Relaxed structures from a DFT study of the reaction Cl* + H* → HCl(g) (recombinative desorption) at the two atoms of one dimer (Si-Cl and Si-H) on otherwise H-covered Si(001)-2×1, with one Ge atom in the nearest like top site that isn't bonded to the site

They can include metastable forms and reference structures, such as a clean host or a free molecule. Learned potentials proposed many of the starting structures, and made any amorphous part.

A slab (ClGeH47Si111), relaxed in r2SCAN+rVV10 with the first 64 atoms held:
160
Lattice="15.3748 0 0 0 15.3748 0 0 0 25" pbc="T T F"
H 1.922 0.789 6
H 5.766 0.789 6
H 9.609 0.789 6
H 13.453 0.789 6
H 1.922 3.055 6
H 5.766 3.055 6
H 9.609 3.055 6
H 13.453 3.055 6
H 1.922 4.633 6
H 5.766 4.633 6
H 9.609 4.633 6
H 13.453 4.633 6
H 1.922 6.899 6
H 5.766 6.899 6
H 9.609 6.899 6
H 13.453 6.899 6
H 1.922 8.476 6
H 5.766 8.476 6
H 9.609 8.476 6
H 13.453 8.476 6
H 1.922 10.742 6
H 5.766 10.742 6
H 9.609 10.742 6
H 13.453 10.742 6
H 1.922 12.32 6
H 5.766 12.32 6
H 9.609 12.32 6
H 13.453 12.32 6
H 1.922 14.586 6
H 5.766 14.586 6
H 9.609 14.586 6
H 13.453 14.586 6
Si 1.922 1.922 6.968
Si 5.766 1.922 6.968
Si 9.609 1.922 6.968
Si 13.453 1.922 6.968
Si 1.922 5.766 6.968
Si 5.766 5.766 6.968
Si 9.609 5.766 6.968
Si 13.453 5.766 6.968
Si 1.922 9.609 6.968
Si 5.766 9.609 6.968
Si 9.609 9.609 6.968
Si 13.453 9.609 6.968
Si 1.922 13.453 6.968
Si 5.766 13.453 6.968
Si 9.609 13.453 6.968
Si 13.453 13.453 6.968
Si 0 1.922 8.327
Si 3.844 1.922 8.327
Si 7.687 1.922 8.327
Si 11.531 1.922 8.327
Si 0 5.766 8.327
Si 3.844 5.766 8.327
Si 7.687 5.766 8.327
Si 11.531 5.766 8.327
Si 0 9.609 8.327
Si 3.844 9.609 8.327
Si 7.687 9.609 8.327
Si 11.531 9.609 8.327
Si 0 13.453 8.327
Si 3.844 13.453 8.327
Si 7.687 13.453 8.327
Si 11.531 13.453 8.327
Si 3.877 0 9.684
Si 7.655 0 9.685
Si 11.564 0 9.684
Si 15.342 0 9.684
Si 3.876 3.843 9.684
Si 7.654 3.844 9.685
Si 11.562 3.844 9.686
Si 15.341 3.844 9.684
Si 3.875 7.688 9.683
Si 7.655 7.687 9.684
Si 11.567 7.688 9.683
Si 15.343 7.688 9.684
Si 3.875 11.532 9.683
Si 7.654 11.531 9.684
Si 11.565 11.531 9.684
Si 15.342 11.531 9.684
Si 1.922 0 10.958
Si 9.611 0 10.96
Si 1.921 3.844 10.959
Si 9.607 3.844 10.962
Si 1.922 7.687 10.959
Si 9.612 7.687 10.956
Si 1.921 11.531 10.959
Si 9.61 11.531 10.957
Si 5.765 -0.001 11.126
Si 13.454 -0.001 11.125
Si 5.764 3.842 11.125
Si 13.452 3.843 11.127
Si 5.764 7.688 11.123
Si 13.455 7.688 11.125
Si 5.763 11.533 11.123
Si 13.454 11.532 11.126
Si 1.921 1.922 12.274
Si 9.608 1.921 12.279
Si 1.923 5.766 12.275
Si 9.613 5.769 12.277
Si 1.923 9.609 12.275
Si 9.615 9.607 12.272
Si 1.922 13.453 12.274
Si 9.61 13.452 12.274
Si 5.763 1.92 12.528
Si 13.453 1.92 12.527
Si 5.757 5.766 12.522
Si 13.456 5.767 12.526
Si 5.758 9.611 12.522
Si 13.457 9.61 12.527
Si 5.765 13.452 12.528
Si 13.453 13.453 12.528
Si 0.109 1.921 13.767
Si 3.733 1.922 13.768
Si 7.793 1.903 13.767
Si 11.424 1.92 13.77
Si 0.111 5.766 13.768
Si 3.732 5.766 13.771
Si 7.787 5.777 13.754
Si 11.429 5.767 13.77
Si 0.111 9.609 13.768
Si 3.733 9.609 13.77
Si 7.791 9.625 13.755
Si 11.427 9.611 13.768
Si 7.796 13.446 13.767
Si 0.11 13.452 13.768
Si 3.734 13.452 13.768
Si 11.422 13.452 13.768
Si 0.717 0 14.987
Si 3.126 0 14.988
Si 0.717 3.843 14.987
Si 3.126 3.843 14.989
Ge 8.402 3.845 15.028
Si 10.848 3.845 14.996
Si 0.72 7.687 14.988
Si 3.129 7.688 14.992
Si 8.407 7.699 14.951
Si 10.819 7.69 14.986
Si 0.718 11.531 14.988
Si 3.127 11.531 14.989
Si 8.407 11.53 14.991
Si 10.814 11.531 14.989
Si 8.403 15.363 14.989
Si 10.812 15.372 14.99
H 0.181 0 16.381
H 3.661 0 16.381
H 0.18 3.844 16.38
H 3.661 3.843 16.382
H 11.393 3.846 16.385
H 0.182 7.687 16.38
H 3.663 7.688 16.385
H 11.314 7.692 16.394
H 0.181 11.53 16.381
H 3.663 11.532 16.382
H 7.864 11.524 16.381
H 11.351 11.53 16.382
H 7.866 15.365 16.382
H 11.348 15.371 16.383
H 7.844 3.852 16.458
Cl 7.635 7.695 16.887

A slab (GeH46Si111), relaxed in r2SCAN+rVV10 with the first 64 atoms held:
158
Lattice="15.3748 0 0 0 15.3748 0 0 0 25" pbc="T T F"
H 1.922 0.789 6
H 5.766 0.789 6
H 9.609 0.789 6
H 13.453 0.789 6
H 1.922 3.055 6
H 5.766 3.055 6
H 9.609 3.055 6
H 13.453 3.055 6
H 1.922 4.633 6
H 5.766 4.633 6
H 9.609 4.633 6
H 13.453 4.633 6
H 1.922 6.899 6
H 5.766 6.899 6
H 9.609 6.899 6
H 13.453 6.899 6
H 1.922 8.476 6
H 5.766 8.476 6
H 9.609 8.476 6
H 13.453 8.476 6
H 1.922 10.742 6
H 5.766 10.742 6
H 9.609 10.742 6
H 13.453 10.742 6
H 1.922 12.32 6
H 5.766 12.32 6
H 9.609 12.32 6
H 13.453 12.32 6
H 1.922 14.586 6
H 5.766 14.586 6
H 9.609 14.586 6
H 13.453 14.586 6
Si 1.922 1.922 6.968
Si 5.766 1.922 6.968
Si 9.609 1.922 6.968
Si 13.453 1.922 6.968
Si 1.922 5.766 6.968
Si 5.766 5.766 6.968
Si 9.609 5.766 6.968
Si 13.453 5.766 6.968
Si 1.922 9.609 6.968
Si 5.766 9.609 6.968
Si 9.609 9.609 6.968
Si 13.453 9.609 6.968
Si 1.922 13.453 6.968
Si 5.766 13.453 6.968
Si 9.609 13.453 6.968
Si 13.453 13.453 6.968
Si 0 1.922 8.327
Si 3.844 1.922 8.327
Si 7.687 1.922 8.327
Si 11.531 1.922 8.327
Si 0 5.766 8.327
Si 3.844 5.766 8.327
Si 7.687 5.766 8.327
Si 11.531 5.766 8.327
Si 0 9.609 8.327
Si 3.844 9.609 8.327
Si 7.687 9.609 8.327
Si 11.531 9.609 8.327
Si 0 13.453 8.327
Si 3.844 13.453 8.327
Si 7.687 13.453 8.327
Si 11.531 13.453 8.327
Si 3.878 0 9.685
Si 7.657 0 9.685
Si 11.566 0 9.683
Si 15.345 0 9.682
Si 3.873 3.843 9.685
Si 7.648 3.841 9.678
Si 11.564 3.843 9.684
Si 15.337 3.845 9.687
Si 3.877 7.688 9.685
Si 7.665 7.687 9.689
Si 11.569 7.688 9.687
Si 15.341 7.688 9.685
Si 3.872 11.531 9.684
Si 7.647 11.533 9.677
Si 11.565 11.531 9.682
Si 15.337 11.53 9.687
Si 9.601 3.832 10.945
Si 9.602 11.542 10.939
Si 1.923 0 10.958
Si 9.613 0 10.96
Si 1.919 3.844 10.959
Si 1.922 7.687 10.959
Si 9.62 7.687 10.972
Si 1.919 11.53 10.959
Si 5.769 -0.001 11.127
Si 13.457 -0.001 11.121
Si 5.764 3.84 11.125
Si 13.448 3.85 11.134
Si 5.772 7.688 11.123
Si 13.457 7.688 11.133
Si 5.763 11.535 11.123
Si 13.449 11.525 11.134
Si 1.922 1.922 12.274
Si 9.612 1.921 12.274
Si 9.639 5.748 12.273
Si 1.92 5.766 12.275
Si 1.921 9.609 12.275
Si 9.641 9.628 12.27
Si 1.923 13.453 12.274
Si 9.614 13.451 12.269
Si 5.766 1.921 12.531
Si 13.456 1.919 12.522
Si 5.758 5.767 12.522
Si 13.443 5.772 12.543
Si 5.759 9.611 12.522
Si 13.443 9.604 12.544
Si 5.768 13.451 12.531
Si 13.457 13.454 12.523
Si 0.11 1.922 13.767
Si 3.734 1.921 13.768
Si 7.8 1.901 13.765
Si 11.43 1.92 13.764
Si 7.789 5.735 13.761
Si 0.108 5.768 13.77
Si 3.732 5.765 13.77
Si 11.418 5.813 13.802
Si 0.109 9.607 13.77
Si 3.733 9.61 13.77
Si 11.416 9.566 13.802
Si 7.79 9.666 13.762
Si 7.804 13.448 13.766
Si 0.111 13.452 13.767
Si 3.735 13.453 13.768
Si 11.428 13.451 13.761
Si 8.758 7.7 14.534
Si 0.718 0 14.987
Si 3.126 0 14.988
Si 0.716 3.844 14.987
Si 3.125 3.842 14.988
Ge 8.445 3.823 15.042
Si 10.887 3.851 14.993
Si 0.721 7.687 14.992
Si 3.129 7.688 14.99
Si 0.717 11.53 14.988
Si 3.125 11.533 14.989
Si 10.852 11.525 14.987
Si 8.447 11.551 15.003
Si 8.413 15.363 14.987
Si 10.821 15.372 14.982
Si 10.961 7.69 15.193
H 0.183 -0.001 16.38
H 3.663 0 16.381
H 0.183 3.841 16.381
H 3.662 3.844 16.382
H 11.415 3.827 16.388
H 0.19 7.687 16.386
H 3.67 7.688 16.381
H 0.184 11.533 16.382
H 3.663 11.532 16.382
H 7.891 11.531 16.387
H 11.372 11.55 16.387
H 7.875 15.365 16.38
H 11.357 15.37 16.375
H 7.869 3.85 16.464

A slab (GeH46Si111), relaxed in r2SCAN+rVV10 with the first 64 atoms held:
158
Lattice="15.3748 0 0 0 15.3748 0 0 0 25" pbc="T T F"
H 1.922 0.789 6
H 5.766 0.789 6
H 9.609 0.789 6
H 13.453 0.789 6
H 1.922 3.055 6
H 5.766 3.055 6
H 9.609 3.055 6
H 13.453 3.055 6
H 1.922 4.633 6
H 5.766 4.633 6
H 9.609 4.633 6
H 13.453 4.633 6
H 1.922 6.899 6
H 5.766 6.899 6
H 9.609 6.899 6
H 13.453 6.899 6
H 1.922 8.476 6
H 5.766 8.476 6
H 9.609 8.476 6
H 13.453 8.476 6
H 1.922 10.742 6
H 5.766 10.742 6
H 9.609 10.742 6
H 13.453 10.742 6
H 1.922 12.32 6
H 5.766 12.32 6
H 9.609 12.32 6
H 13.453 12.32 6
H 1.922 14.586 6
H 5.766 14.586 6
H 9.609 14.586 6
H 13.453 14.586 6
Si 1.922 1.922 6.968
Si 5.766 1.922 6.968
Si 9.609 1.922 6.968
Si 13.453 1.922 6.968
Si 1.922 5.766 6.968
Si 5.766 5.766 6.968
Si 9.609 5.766 6.968
Si 13.453 5.766 6.968
Si 1.922 9.609 6.968
Si 5.766 9.609 6.968
Si 9.609 9.609 6.968
Si 13.453 9.609 6.968
Si 1.922 13.453 6.968
Si 5.766 13.453 6.968
Si 9.609 13.453 6.968
Si 13.453 13.453 6.968
Si 0 1.922 8.327
Si 3.844 1.922 8.327
Si 7.687 1.922 8.327
Si 11.531 1.922 8.327
Si 0 5.766 8.327
Si 3.844 5.766 8.327
Si 7.687 5.766 8.327
Si 11.531 5.766 8.327
Si 0 9.609 8.327
Si 3.844 9.609 8.327
Si 7.687 9.609 8.327
Si 11.531 9.609 8.327
Si 0 13.453 8.327
Si 3.844 13.453 8.327
Si 7.687 13.453 8.327
Si 11.531 13.453 8.327
Si 3.874 0 9.682
Si 7.654 0 9.684
Si 11.562 0 9.684
Si 15.34 0 9.685
Si 3.882 3.845 9.688
Si 7.653 3.844 9.683
Si 11.569 3.841 9.679
Si 15.345 3.844 9.684
Si 3.877 7.688 9.685
Si 7.65 7.687 9.688
Si 11.555 7.688 9.688
Si 15.342 7.688 9.685
Si 3.881 11.529 9.686
Si 7.653 11.531 9.682
Si 11.571 11.533 9.676
Si 15.346 11.531 9.684
Si 9.615 3.832 10.945
Si 9.617 11.542 10.939
Si 1.92 0 10.958
Si 9.609 0 10.959
Si 1.924 3.844 10.959
Si 1.921 7.688 10.959
Si 9.602 7.687 10.971
Si 1.924 11.531 10.959
Si 5.761 -0.001 11.121
Si 13.45 -0.001 11.127
Si 13.454 3.84 11.124
Si 5.771 3.85 11.136
Si 5.761 7.689 11.133
Si 13.447 7.688 11.122
Si 5.769 11.525 11.133
Si 13.455 11.535 11.123
Si 1.92 1.922 12.274
Si 9.604 1.921 12.274
Si 9.577 5.749 12.274
Si 1.922 5.766 12.275
Si 1.923 9.609 12.275
Si 9.578 9.628 12.268
Si 1.92 13.453 12.274
Si 9.606 13.452 12.269
Si 5.76 1.918 12.523
Si 13.449 1.921 12.531
Si 5.773 5.773 12.545
Si 13.459 5.766 12.521
Si 5.774 9.605 12.544
Si 13.459 9.61 12.522
Si 5.761 13.453 12.523
Si 13.45 13.452 12.531
Si 0.107 1.921 13.768
Si 3.732 1.922 13.767
Si 7.787 1.901 13.759
Si 11.416 1.919 13.77
Si 11.43 5.716 13.765
Si 0.11 5.765 13.77
Si 3.733 5.769 13.771
Si 7.8 5.834 13.799
Si 0.11 9.611 13.77
Si 3.734 9.607 13.771
Si 7.803 9.57 13.799
Si 11.427 9.661 13.762
Si 7.791 13.446 13.759
Si 0.108 13.453 13.768
Si 3.733 13.452 13.767
Si 11.414 13.452 13.767
Si 10.46 7.689 14.532
Si 0.716 0 14.988
Si 3.125 0 14.987
Si 0.717 3.842 14.988
Si 3.125 3.844 14.987
Si 10.804 3.823 15.01
Ge 8.36 3.851 15.021
Si 0.712 7.688 14.989
Si 3.119 7.688 14.992
Si 0.718 11.533 14.989
Si 3.126 11.53 14.988
Si 8.368 11.525 14.986
Si 10.773 11.55 15.002
Si 8.395 15.362 14.981
Si 10.802 15.372 14.988
Si 8.258 7.699 15.191
H 0.18 -0.001 16.381
H 3.659 0 16.381
H 0.179 3.843 16.381
H 3.658 3.842 16.382
H 11.369 3.846 16.39
H 0.17 7.687 16.381
H 3.651 7.688 16.387
H 0.18 11.531 16.382
H 3.659 11.533 16.382
H 7.846 11.548 16.385
H 11.328 11.529 16.387
H 7.857 15.364 16.374
H 11.339 15.37 16.381
H 7.829 3.825 16.462
